Relaxed structures: amorphous Co50B25Fe25

A learned potential made each cell by melting and quenching, and DFT then relaxed it at 0 K.

A cell of the glass, with its volume free (B25Co49Fe25), relaxed in r2SCAN:
99
Lattice="9.8516 0 0 0 9.8516 0 0 0 9.8516" pbc="T T T"
Co 1.014 5.532 0.333
Fe 3.654 2.774 0.398
B 8.553 5.05 0.359
Co 9.009 7.184 0.534
B 9.672 1.233 0.729
Co 5.422 4.329 0.71
Fe 9.648 3.26 0.848
Co 2.888 6.939 0.812
B 1.904 3.648 1.037
Fe 4.049 0.666 1.189
B 6.097 0.35 1.334
Co 6.829 6.217 1.25
B 4.753 6.165 1.525
Fe 4.933 8.293 1.521
Co 7.863 1.222 1.737
B 0.8 7.428 1.656
Co 7.367 8.667 1.657
Co 1.687 1.629 1.837
Co 7.47 3.792 1.932
Co 3.263 4.873 1.925
Co 2.326 8.97 1.887
Fe 9.816 9.407 1.875
Fe 9.287 5.402 2.239
Co 5.708 2.235 2.318
Fe 3.599 2.807 2.935
Co 1.161 3.822 2.899
B 7.386 5.536 3.014
Fe 1.579 6.166 3.014
Co 5.401 5.015 3.243
Co 3.668 7.239 3.224
Co 8.712 7.426 3.174
Co 9.623 1.846 3.33
Co 6.159 7.313 3.321
Co 5.828 9.82 3.33
B 1.278 0.466 3.407
B 7.628 2.171 3.453
Fe 3.402 0.238 3.671
Fe 1.063 8.289 3.939
Fe 8.31 9.733 3.965
B 4.974 1.69 4.201
Fe 8.798 3.962 4.17
Co 3.144 4.868 4.376
B 9.761 6.07 4.37
Fe 1.882 2.376 4.635
Co 6.332 3.167 4.587
B 4.867 8.594 4.67
B 1.098 4.566 4.8
Co 7.506 5.93 4.896
Co 4.453 6.641 5.333
Co 6.816 8.237 5.301
Fe 0.566 0.372 5.419
Co 4.087 3.084 5.448
B 5.585 4.882 5.395
Co 2.983 8.495 5.408
Co 8.128 1.862 5.516
Fe 6.174 0.582 5.642
Co 1.644 6.46 5.561
Co 9.179 7.808 5.63
Co 3.872 0.848 5.999
Co 0.157 2.918 6.16
Fe 9.602 5.275 6.246
B 8.234 9.682 6.15
B 1.144 8.25 6.299
Co 2.176 4.272 6.622
Co 7.243 4.467 6.752
B 8.125 6.55 6.845
Fe 6.018 6.598 6.996
Co 2.022 1.837 7.123
Co 5.816 2.503 7.123
Co 4.617 4.762 7.124
Co 4.831 8.651 7.084
B 8.239 2.858 7.321
Fe 3.044 6.881 7.545
Fe 2.328 9.409 7.467
Co 9.813 9.458 7.563
B 5.711 0.558 7.708
B 3.572 3.103 7.723
Co 7.564 8.337 7.653
Co 7.62 0.969 7.79
Co 0.191 7.013 7.875
B 1.477 5.425 8.087
Fe 9.503 4.416 8.382
Co 3.993 1.16 8.498
Co 9.709 1.914 8.466
B 6.013 4.952 8.535
Co 7.674 6.053 8.711
B 5.042 3.448 8.757
Co 1.7 3.37 8.897
Fe 7.44 3.528 9.13
Fe 3.361 5.018 9.191
Fe 5.16 6.749 9.258
Co 5.958 9.304 9.343
Fe 3.6 8.721 9.355
Fe 1.704 0.75 9.547
B 7.186 7.772 9.647
Co 1.195 8.283 9.59
Co 8.656 9.529 9.612
B 8.149 1.688 9.71
Co 6.011 1.84 9.774

A cell of the glass, with its volume free (B25Co51Fe25), relaxed in r2SCAN:
101
Lattice="9.9502 0 0 0 9.9502 0 0 0 9.9502" pbc="T T T"
Fe 9.463 6.025 0.148
Co 4.017 6.088 0.074
Co 9.255 9.711 0.21
Fe 5.694 7.735 0.513
Fe 1.786 6.02 0.616
B 7.257 9.303 0.612
Co 5.183 0.146 0.674
Co 6.127 2.4 0.67
B 2.14 3.73 0.73
Fe 0.421 2.163 1.051
Fe 8.217 3.847 1.061
Co 1.857 0.206 1.212
Co 5.968 5.052 1.161
Co 7.859 7.312 1.213
Co 3.11 8.109 1.299
Fe 3.592 1.941 1.35
Fe 7.899 1.275 1.75
Co 0.435 8.017 1.662
B 4.988 3.478 1.972
Co 0.586 4.452 2.036
B 8.517 9.13 2.019
Co 3.348 4.588 2.203
B 4.773 8.53 2.294
B 5.535 1.425 2.407
B 9.63 6.318 2.395
Co 6.522 9.383 2.521
Co 0.176 0.22 2.715
Co 7.92 5.287 2.933
Fe 5.848 6.863 2.914
B 1.931 8.865 2.856
Co 3.934 0.243 3.02
Co 1.781 2.231 2.997
Co 6.784 3.054 2.952
Fe 1.835 6.501 2.985
Fe 9.296 2.826 3.448
Co 8.364 7.66 3.467
Co 4.25 2.621 3.671
Fe 5.453 4.813 3.848
Co 3.537 7.907 3.799
B 3.557 5.803 4.008
Co 8.302 0.006 4.16
Co 1.814 4.347 4.175
B 0.383 1.086 4.389
Fe 0.581 8.032 4.384
Fe 6.263 1.189 4.491
Co 2.113 0.036 4.62
Fe 9.708 5.615 4.55
Co 6.298 8.517 4.602
B 5.665 3.233 5.079
Co 7.682 3.906 5.087
Co 7.167 6.305 5.091
B 9.724 3.627 5.435
Fe 1.639 2.412 5.458
Co 3.767 4.288 5.549
Co 2.263 6.435 5.574
Co 4.715 6.765 5.638
B 2.816 8.401 5.604
Co 8.959 1.668 5.687
Co 4.528 9.399 5.756
Fe 4.043 1.89 5.874
Fe 8.555 8.005 5.998
B 0.647 0.476 6.056
B 0.39 6.718 6.302
Co 7.148 9.931 6.508
Co 1.107 4.55 6.602
B 6.263 8.042 6.598
Fe 6.512 2.406 6.743
Fe 6.079 4.943 6.669
Co 1.118 8.54 6.67
B 5.394 0.811 6.922
Fe 8.817 5.555 6.998
Co 2.571 0.516 7.181
Fe 8.716 3.382 7.299
B 7.257 6.813 7.308
B 8.162 1.489 7.525
Co 2.795 3.189 7.537
Co 3.236 7.864 7.475
Co 0.632 1.97 7.626
Co 3.666 5.42 7.591
B 4.818 3.62 7.726
Fe 9.401 9.863 7.785
Co 5.376 6.944 8.082
Co 1.435 6.297 8.153
Fe 5.138 9.236 8.157
Co 9.35 7.497 8.253
Co 4.648 1.731 8.543
Co 7.353 8.423 8.677
Co 6.678 3.543 8.784
B 5.419 5.088 8.886
Co 6.92 0.766 8.97
B 8.52 4.431 8.996
Fe 0.555 3.967 9.128
B 2.484 4.656 9.089
Co 7.281 5.923 9.148
B 0.97 0.547 9.22
B 3.883 7.91 9.347
Co 2.256 2.073 9.395
Co 8.702 2.2 9.4
Co 1.326 8.371 9.351
Fe 3.182 9.848 9.353
Co 4.159 3.747 9.791

A cell of the glass, with its volume free (B25Co49Fe25), relaxed in r2SCAN:
99
Lattice="9.8647 0 0 0 9.8647 0 0 0 9.8647" pbc="T T T"
Fe 7.283 1.205 0.065
B 3.989 1.262 0.107
B 8.851 2.811 0.065
Co 8.917 9.404 0.05
Co 5.373 9.543 0.062
Co 9.806 5.796 0.324
Fe 1.619 0.588 0.447
Co 5.801 7.131 0.391
Co 7.411 5.475 0.689
B 7.047 8.723 0.694
Co 3.675 7.852 0.934
Fe 3.859 5.347 1.006
Co 2.818 2.639 1.232
B 5.938 4.135 1.338
Co 9.45 1.475 1.368
Co 0.519 3.83 1.426
Fe 5.469 1.961 1.542
Co 7.81 3.208 1.713
Co 1.741 6.147 1.715
B 0.141 9.41 1.703
Co 3.735 0.25 1.853
B 7.263 7.224 1.873
Fe 9.393 7.338 2.134
B 7.426 1.373 2.16
B 4.378 3.694 2.188
Fe 1.908 8.634 2.238
Co 5.667 8.529 2.405
Fe 7.999 9.307 2.505
Fe 5.55 5.939 2.648
Co 1.44 1.692 2.906
Fe 7.912 5.237 2.938
B 9.374 3.316 3.035
Fe 2.449 4.233 3.096
Co 3.524 6.953 3.229
Co 6.004 3.626 3.398
B 1.181 7.14 3.447
B 2.638 0.208 3.546
Co 3.979 2.056 3.625
Co 6.307 1.018 3.737
Co 8.717 1.544 3.659
Co 0.225 5.224 3.657
Co 0.244 9.524 3.76
Co 7.413 7.283 4.021
B 5.373 7.422 4.262
B 6.368 8.972 4.343
Co 4.366 9.354 4.282
Co 0.571 2.936 4.701
Co 2.172 8.46 4.72
B 2.581 2.821 4.832
Co 8.17 3.616 4.79
Co 2.018 6.116 4.933
B 8.349 5.666 5.038
Fe 3.974 4.454 5.092
Fe 9.723 7.349 5.089
Co 1.99 0.95 5.243
B 7.606 1.523 5.303
Fe 6.178 5.497 5.278
Co 8.094 9.326 5.348
B 1.869 4.27 5.426
Fe 5.934 2.815 5.518
Co 3.925 7.092 5.659
B 0.612 9.223 5.79
Fe 5.836 0.491 6.058
Co 9.531 1.162 6.083
Co 0.093 4.964 6.13
Co 6.003 7.97 6.233
Co 3.759 2.021 6.382
B 9.289 3.099 6.645
Co 3.693 9.389 6.595
Fe 8.04 6.902 6.81
Co 1.445 2.916 6.934
Co 7.638 4.424 6.921
B 4.639 5.69 6.88
Co 2.626 5.28 7.113
Fe 1.914 7.759 7.084
Fe 7.524 2.108 7.342
Co 5.031 3.81 7.391
Co 1.577 0.299 7.497
Co 9.545 8.689 7.501
B 5.293 9.248 7.843
Fe 7.412 9.582 7.932
Co 0.3 6.301 7.995
Fe 4.277 7.389 8.148
Co 6.213 5.891 8.189
Co 5.237 1.461 8.273
B 6.298 7.907 8.418
Co 9.559 1.348 8.525
Co 9.55 3.874 8.499
Co 2.747 2.057 8.605
B 4.13 5.276 8.635
B 8.24 5.409 8.589
Co 3.201 9.376 8.983
Fe 6.954 3.604 9.209
Co 2.48 6.522 9.225
Fe 2.014 4.295 9.251
Fe 8.149 7.38 9.264
Fe 4.584 3.43 9.679
B 0.843 2.542 9.762
Fe 0.945 8.091 9.787

A cell of the glass, with its volume free (B25Co51Fe25), relaxed in r2SCAN:
101
Lattice="9.9345 0 0 0 9.9345 0 0 0 9.9345" pbc="T T T"
Co 8.905 7.094 0.006
Co 8.408 1.939 0.063
Fe 1.744 4.157 0.119
Fe 5.047 5.656 0.228
Fe 1.598 6.891 0.222
Co 2.594 9.214 0.338
Co 5.052 9.925 0.365
B 0.071 0.624 0.525
Co 5.694 2.585 0.533
Co 8.68 4.651 0.529
B 3.958 3.806 0.613
Co 8.329 9.438 0.582
B 6.741 4.454 0.963
B 6.96 0.882 1.161
B 5.096 7.836 1.194
B 3.416 7.31 1.267
Fe 0.31 2.717 1.406
Co 0.473 8.635 1.507
B 3.807 0.948 1.605
Co 3.123 5.335 1.645
Fe 6.883 6.527 1.657
Fe 1.782 0.866 1.811
B 8.405 7.939 1.895
Co 7.665 2.797 2.14
Co 9.646 6.333 2.067
Fe 3.177 2.89 2.263
Fe 6.56 8.975 2.308
Co 5.286 4.171 2.395
B 9.284 4.301 2.399
Co 3.904 9.039 2.413
Co 9.386 0.753 2.559
Fe 5.578 1.418 2.633
Co 1.246 4.432 2.777
Fe 1.892 7.006 2.875
Co 4.703 6.821 2.99
Fe 7.563 4.941 3.162
Co 1.452 9.517 3.642
Co 9.215 8.443 3.667
Fe 3.549 0.861 3.898
Co 1.489 2.186 3.917
Fe 7.569 0.754 3.966
Co 3.176 4.863 3.98
Co 7.323 7.211 4.007
Fe 9.281 3.149 4.189
Co 9.693 5.661 4.246
Co 4.372 3.01 4.465
Co 6.854 3.024 4.525
Fe 5.584 5.122 4.56
B 1.012 7.777 4.638
Co 3.216 8.262 4.613
Fe 5.481 9.327 4.601
B 5.598 1.442 4.709
B 1.291 4.152 4.793
B 3.848 6.474 4.898
Fe 9.794 0.325 5.172
B 8.461 1.771 5.624
Co 1.874 6.21 5.556
Co 5.601 7.243 5.621
Co 7.636 5.289 5.664
Co 2.169 0.903 5.804
Fe 9.316 7.311 5.873
Co 7.633 9.039 5.875
B 3.654 9.381 6.132
Co 2.7 3.414 6.151
Co 4.35 1.3 6.253
Co 0.456 2.463 6.342
Co 6.708 1.234 6.434
Co 4.121 5.241 6.411
Co 1.54 8.621 6.425
Fe 0.164 4.805 6.477
Co 5.684 3.512 6.648
B 7.355 7.087 6.575
Co 8.089 3.329 6.76
Co 3.56 7.482 6.967
B 9.615 9.071 7.01
B 0.894 0.46 7.285
Fe 5.468 9.02 7.499
Co 8.882 0.952 7.572
B 2.951 2.017 7.709
Co 2.073 5.377 7.941
Co 5.951 6.287 7.868
Co 0.426 7.05 7.914
B 1.846 3.349 8.012
Fe 8.369 5.674 7.966
Co 3.008 9.916 8.024
Fe 8.083 8.325 8.094
B 7.295 2.183 8.196
Fe 5.111 1.713 8.339
B 3.97 5.993 8.306
B 2.189 7.974 8.406
Fe 4.073 3.949 8.496
Fe 9.609 3.486 8.588
Co 6.738 3.979 8.829
Co 6.891 0.348 8.895
Co 1.099 1.622 9.001
Co 0.518 9.179 8.96
B 0.252 5.508 9.196
Co 4.102 7.749 9.271
B 7.122 5.866 9.632
Co 6.487 7.945 9.713
Co 3.282 1.935 9.848
